Relaxed structures: Pnma MoO3(100) on F-43m ZnTe(100)

5 cells of MoO3(100) on 4 of ZnTe(100), with [012] along [01-1]; the film is strained by +4.4% and −1.4% in the plane and −2.0% along its normal. The learned potential PET-MAD placed the film on the substrate, for up to three pairs of terminations. DFT then relaxed up to 6 Å on each side of the interface, with the rest of the substrate held and the rest of the film rigid, and the same atoms of each slab alone.

The interface (30 Mo, 90 O, 24 Te and 24 Zn atoms), relaxed in r2SCAN+rVV10:
168
Lattice="0 8.606 0 -8.606 0 0 0 0 51.2" pbc="T T F"
Zn -0.003 0.005 6.876
Te -4.299 1.874 6.92
Te -8.604 2.439 6.924
Zn -4.306 4.308 6.876
Te -8.602 6.177 6.92
Te -4.301 6.742 6.924
Zn -6.45 2.152 8.513
Zn -2.15 2.154 8.515
Zn -6.452 6.457 8.515
Zn -2.147 6.455 8.513
Te -6.468 0.002 10.051
Te -2.138 0 10.051
Te -6.441 4.303 10.051
Te -2.165 4.304 10.051
Zn -4.303 0 11.576
Zn 0 0 11.576
Zn -4.303 4.303 11.576
Zn 0 4.303 11.576
Te -4.303 2.151 13.097
Te 0 2.151 13.097
Te -4.303 6.455 13.097
Te 0 6.455 13.097
Zn -6.455 2.151 14.618
Zn -2.151 2.151 14.618
Zn -6.455 6.455 14.618
Zn -2.151 6.455 14.618
Te -6.455 0 16.14
Te -2.151 0 16.14
Te -6.455 4.303 16.14
Te -2.151 4.303 16.14
Zn -4.303 0 17.661
Zn 0 0 17.661
Zn -4.303 4.303 17.661
Zn 0 4.303 17.661
Te -4.345 2.138 19.148
Te -8.564 2.162 19.148
Te -8.568 6.442 19.155
Te -4.338 6.461 19.158
Zn -2.153 2.155 20.615
Zn -2.145 6.458 20.647
Zn -6.452 2.121 20.791
Zn -6.456 6.429 20.797
Te -1.707 0.024 22.084
Te -2.584 4.292 22.082
Te -6.452 4.267 22.318
Te -6.472 8.582 22.324
Zn -4.048 8.498 23.015
Zn -0.257 4.305 23.076
O -8.253 1.432 24.814
O -4.752 2.819 24.866
O -0.958 4.614 24.934
O -6.509 6.411 24.867
O -3.396 8.049 24.879
Mo -8.287 1.366 26.487
Mo -4.865 3.071 26.521
Mo -6.581 6.544 26.533
Mo -1.387 4.776 26.603
O -2.172 6.352 26.627
Mo -3.146 8.248 26.576
O -5.619 4.66 26.664
O -7.366 8.141 26.699
O -3.892 1.207 26.796
O -1.336 0.313 26.881
O -0.457 2.909 26.859
O -3.011 3.78 26.919
O -6.472 2.057 26.972
O -8.165 5.526 27.047
O -4.785 7.21 27.038
O -8.166 1.12 28.836
O -4.721 2.87 28.801
O -1.292 4.599 28.756
O -6.439 6.296 28.846
O -2.998 8.003 28.754
O -2.13 1.97 29.047
O -5.56 0.255 29.066
O -7.292 3.687 29.063
O -3.843 5.403 29.056
O -0.41 7.141 29.061
Mo -1.174 0.109 29.291
Mo -6.366 1.81 29.29
Mo -2.932 3.533 29.289
Mo -8.05 5.266 29.288
Mo -4.631 6.97 29.288
O -1.256 0.22 30.951
O -6.419 1.941 30.951
O -2.977 3.662 30.951
O -8.141 5.383 30.951
O -4.698 7.104 30.951
O -3.838 1.08 31.51
O -0.396 2.801 31.51
O -5.559 4.522 31.51
O -2.117 6.243 31.51
O -7.28 7.965 31.51
Mo -3.787 0.952 33.178
Mo -0.345 2.674 33.178
Mo -5.509 4.395 33.178
Mo -2.066 6.116 33.178
Mo -7.23 7.837 33.178
O -8.125 1.15 33.411
O -4.683 2.871 33.411
O -1.24 4.592 33.411
O -6.404 6.313 33.411
O -2.961 8.034 33.411
O -5.574 0.314 33.641
O -2.132 2.035 33.641
O -7.295 3.756 33.641
O -3.853 5.478 33.641
O -0.411 7.199 33.641
O -3.881 1.207 35.483
O -0.439 2.929 35.483
O -5.602 4.65 35.483
O -2.16 6.371 35.483
O -7.324 8.092 35.483
O -1.329 0.372 35.715
O -6.492 2.093 35.715
O -3.05 3.814 35.715
O -8.214 5.535 35.715
O -4.771 7.257 35.715
Mo -5.672 0.566 35.947
Mo -2.23 2.288 35.947
Mo -7.394 4.009 35.947
Mo -3.951 5.73 35.947
Mo -0.509 7.451 35.947
O -5.62 0.434 37.615
O -2.178 2.155 37.615
O -7.341 3.876 37.615
O -3.899 5.597 37.615
O -0.457 7.319 37.615
O -8.203 1.297 38.181
O -4.761 3.018 38.181
O -1.318 4.739 38.181
O -6.482 6.46 38.181
O -3.039 8.181 38.181
Mo -8.255 1.428 39.846
Mo -4.813 3.149 39.846
Mo -1.371 4.87 39.846
Mo -6.534 6.592 39.846
Mo -3.092 8.313 39.846
O -3.912 1.24 40.084
O -0.469 2.961 40.084
O -5.633 4.683 40.084
O -2.191 6.404 40.084
O -7.354 8.125 40.084
O -1.311 0.351 40.304
O -6.474 2.072 40.304
O -3.032 3.793 40.304
O -8.196 5.515 40.304
O -4.753 7.236 40.304
O -8.175 1.188 42.169
O -4.733 2.909 42.169
O -1.29 4.63 42.169
O -6.454 6.351 42.169
O -3.012 8.073 42.169
O -5.568 0.295 42.405
O -2.126 2.016 42.405
O -7.289 3.737 42.405
O -3.847 5.458 42.405
O -0.405 7.179 42.405
Mo -1.232 0.11 42.636
Mo -6.396 1.832 42.636
Mo -2.954 3.553 42.636
Mo -8.117 5.274 42.636
Mo -4.675 6.995 42.636
O -1.29 0.252 44.293
O -6.453 1.973 44.293
O -3.011 3.694 44.293
O -8.175 5.416 44.293
O -4.732 7.137 44.293

The strained slab of Pnma MoO3(100) alone (30 Mo and 90 O atoms), relaxed in r2SCAN+rVV10:
120
Lattice="0 8.606 0 -8.606 0 0 0 0 33.6" pbc="T T F"
O -8.229 1.226 7.142
O -4.786 2.948 7.141
O -1.345 4.67 7.141
O -6.508 6.391 7.14
O -3.065 8.112 7.141
Mo -8.28 1.366 8.799
Mo -4.838 3.087 8.799
Mo -1.395 4.808 8.799
Mo -6.559 6.529 8.798
Mo -3.116 8.251 8.799
O -3.953 1.174 9.034
O -0.511 2.895 9.034
O -5.675 4.616 9.033
O -2.232 6.337 9.033
O -7.396 8.058 9.033
O -1.341 0.281 9.26
O -6.505 2.002 9.259
O -3.063 3.723 9.259
O -8.226 5.444 9.259
O -4.784 7.165 9.258
O -8.208 1.104 11.119
O -4.766 2.824 11.119
O -1.323 4.545 11.119
O -6.487 6.267 11.119
O -3.045 7.988 11.119
O -5.617 0.202 11.34
O -2.175 1.923 11.341
O -7.339 3.644 11.34
O -3.896 5.365 11.34
O -0.454 7.086 11.341
Mo -1.169 0.065 11.577
Mo -6.333 1.786 11.577
Mo -2.89 3.507 11.577
Mo -8.054 5.228 11.577
Mo -4.611 6.949 11.577
O -1.253 0.19 13.24
O -6.416 1.911 13.24
O -2.974 3.632 13.24
O -8.138 5.354 13.24
O -4.695 7.075 13.24
O -3.835 1.05 13.798
O -0.393 2.771 13.798
O -5.556 4.493 13.798
O -2.114 6.214 13.798
O -7.277 7.935 13.798
Mo -3.784 0.923 15.467
Mo -0.342 2.644 15.467
Mo -5.505 4.365 15.467
Mo -2.063 6.086 15.467
Mo -7.227 7.808 15.467
O -8.122 1.12 15.7
O -4.679 2.841 15.7
O -1.237 4.562 15.7
O -6.401 6.284 15.7
O -2.958 8.005 15.7
O -5.571 0.284 15.93
O -2.129 2.006 15.93
O -7.292 3.727 15.93
O -3.85 5.448 15.93
O -0.408 7.169 15.93
O -3.878 1.178 17.772
O -0.436 2.899 17.772
O -5.599 4.62 17.772
O -2.157 6.341 17.772
O -7.321 8.063 17.772
O -1.326 0.342 18.004
O -6.489 2.063 18.004
O -3.047 3.785 18.004
O -8.211 5.506 18.004
O -4.768 7.227 18.004
Mo -5.669 0.537 18.235
Mo -2.227 2.258 18.235
Mo -7.391 3.979 18.235
Mo -3.948 5.7 18.235
Mo -0.506 7.421 18.235
O -5.617 0.404 19.903
O -2.175 2.125 19.903
O -7.338 3.847 19.903
O -3.896 5.568 19.903
O -0.454 7.289 19.903
O -8.2 1.267 20.47
O -4.758 2.988 20.47
O -1.315 4.71 20.47
O -6.479 6.431 20.47
O -3.037 8.152 20.47
Mo -8.252 1.398 22.135
Mo -4.81 3.12 22.135
Mo -1.368 4.841 22.135
Mo -6.531 6.562 22.135
Mo -3.089 8.283 22.135
O -3.909 1.211 22.373
O -0.466 2.932 22.373
O -5.63 4.653 22.373
O -2.188 6.374 22.373
O -7.351 8.095 22.373
O -1.308 0.321 22.592
O -6.471 2.043 22.592
O -3.029 3.764 22.592
O -8.193 5.485 22.592
O -4.75 7.206 22.592
O -8.172 1.158 24.457
O -4.73 2.879 24.457
O -1.288 4.601 24.457
O -6.451 6.322 24.457
O -3.009 8.043 24.457
O -5.565 0.265 24.694
O -2.123 1.986 24.694
O -7.286 3.708 24.694
O -3.844 5.429 24.694
O -0.402 7.15 24.694
Mo -1.23 0.081 24.924
Mo -6.393 1.802 24.924
Mo -2.951 3.523 24.924
Mo -8.114 5.244 24.924
Mo -4.672 6.966 24.924
O -1.287 0.223 26.582
O -6.45 1.944 26.582
O -3.008 3.665 26.582
O -8.171 5.386 26.582
O -4.729 7.107 26.582

The interface (30 Mo, 90 O, 24 Te and 24 Zn atoms), relaxed in r2SCAN+rVV10:
168
Lattice="0 8.606 0 -8.606 0 0 0 0 56" pbc="T T F"
Te -4.298 2.135 7.529
Te -8.601 6.438 7.529
Zn -5.872 2.158 9.456
Zn -2.727 2.161 9.461
Zn -7.03 6.464 9.461
Zn -1.569 6.461 9.456
Te -2.15 0.004 10.85
Te -6.453 4.307 10.85
Te -6.455 0.009 10.852
Te -2.152 4.312 10.852
Zn 0 0.021 12.39
Zn -8.605 4.281 12.387
Zn -4.303 4.324 12.39
Zn -4.302 8.584 12.387
Te -4.303 2.151 13.902
Te 0 2.151 13.902
Te -4.303 6.455 13.902
Te 0 6.455 13.902
Zn -6.455 2.151 15.423
Zn -2.151 2.151 15.423
Zn -6.455 6.455 15.423
Zn -2.151 6.455 15.423
Te -6.455 0 16.944
Te -2.151 0 16.944
Te -6.455 4.303 16.944
Te -2.151 4.303 16.944
Zn -4.303 0 18.466
Zn 0 0 18.466
Zn -4.303 4.303 18.466
Zn 0 4.303 18.466
Te -4.303 2.151 19.987
Te 0 2.151 19.987
Te -4.303 6.455 19.987
Te 0 6.455 19.987
Zn -6.432 2.14 21.51
Zn -2.174 2.145 21.508
Zn -6.474 6.478 21.508
Zn -2.133 6.48 21.503
Te -6.46 4.312 23.016
Te -2.178 4.317 23.007
Te -6.441 0.006 23.076
Te -2.142 0.007 23.065
Zn -0.023 3.782 24.399
Zn -4.321 4.857 24.444
Zn -8.593 0.64 24.471
Zn -4.282 7.998 24.487
Te -0.058 2.261 26.355
Te -4.267 6.395 26.391
O -5.083 2.797 29.023
O -1.651 4.557 29.013
O -6.865 6.279 29.025
O -3.326 8.03 29.042
O -8.545 0.944 29.084
Mo -8.588 1.217 30.734
Mo -5.142 2.948 30.684
Mo -1.704 4.677 30.677
Mo -6.871 6.388 30.691
Mo -3.429 8.122 30.706
O -4.258 1.051 30.941
O -0.811 2.762 30.866
O -5.973 4.486 30.897
O -2.53 6.212 30.914
O -7.685 7.912 30.984
O -6.809 1.877 31.143
O -3.362 3.595 31.13
O -8.53 5.305 31.142
O -5.079 7.035 31.13
O -1.652 0.149 31.187
O -8.505 0.97 32.991
O -5.065 2.697 33.001
O -1.62 4.411 32.994
O -6.78 6.121 33.002
O -3.344 7.852 33.007
O -5.908 0.073 33.224
O -2.47 1.795 33.231
O -7.632 3.511 33.225
O -4.185 5.238 33.227
O -0.745 6.952 33.23
Mo -6.66 1.645 33.464
Mo -3.224 3.365 33.464
Mo -8.393 5.079 33.464
Mo -4.955 6.801 33.465
Mo -1.512 8.516 33.464
O -1.577 0.048 35.126
O -6.741 1.769 35.126
O -3.298 3.49 35.126
O -8.462 5.211 35.126
O -5.019 6.933 35.126
O -4.16 0.908 35.684
O -0.717 2.629 35.684
O -5.881 4.35 35.684
O -2.438 6.072 35.684
O -7.602 7.793 35.684
Mo -4.109 0.78 37.353
Mo -0.666 2.502 37.353
Mo -5.83 4.223 37.353
Mo -2.387 5.944 37.353
Mo -7.551 7.665 37.353
O -8.446 0.978 37.586
O -5.004 2.699 37.586
O -1.561 4.42 37.586
O -6.725 6.141 37.586
O -3.283 7.863 37.586
O -5.896 0.142 37.815
O -2.453 1.863 37.815
O -7.617 3.584 37.815
O -4.174 5.306 37.815
O -0.732 7.027 37.815
O -4.202 1.036 39.658
O -0.76 2.757 39.658
O -5.924 4.478 39.658
O -2.481 6.199 39.658
O -7.645 7.92 39.658
O -1.65 0.2 39.89
O -6.814 1.921 39.89
O -3.371 3.642 39.89
O -8.535 5.364 39.89
O -5.093 7.085 39.89
Mo -5.994 0.394 40.121
Mo -2.551 2.116 40.121
Mo -7.715 3.837 40.121
Mo -4.272 5.558 40.121
Mo -0.83 7.279 40.121
O -5.941 0.262 41.789
O -2.499 1.983 41.789
O -7.662 3.704 41.789
O -4.22 5.426 41.789
O -0.778 7.147 41.789
O -8.524 1.125 42.356
O -5.082 2.846 42.356
O -1.64 4.567 42.356
O -6.803 6.288 42.356
O -3.361 8.01 42.356
Mo -8.577 1.256 44.021
Mo -5.134 2.977 44.021
Mo -1.692 4.699 44.021
Mo -6.856 6.42 44.021
Mo -3.413 8.141 44.021
O -4.233 1.068 44.259
O -0.791 2.789 44.259
O -5.954 4.511 44.259
O -2.512 6.232 44.259
O -7.675 7.953 44.259
O -1.632 0.179 44.478
O -6.796 1.9 44.478
O -3.353 3.622 44.478
O -8.517 5.343 44.478
O -5.075 7.064 44.478
O -8.496 1.016 46.343
O -5.054 2.737 46.343
O -1.612 4.458 46.343
O -6.775 6.179 46.343
O -3.333 7.901 46.343
O -5.889 0.123 46.579
O -2.447 1.844 46.579
O -7.611 3.565 46.579
O -4.168 5.286 46.579
O -0.726 7.008 46.579
Mo -6.717 1.66 46.81
Mo -3.275 3.381 46.81
Mo -8.439 5.102 46.81
Mo -4.996 6.823 46.81
Mo -1.554 8.544 46.81
O -1.611 0.08 48.468
O -6.775 1.801 48.468
O -3.332 3.522 48.468
O -8.496 5.244 48.468
O -5.053 6.965 48.468
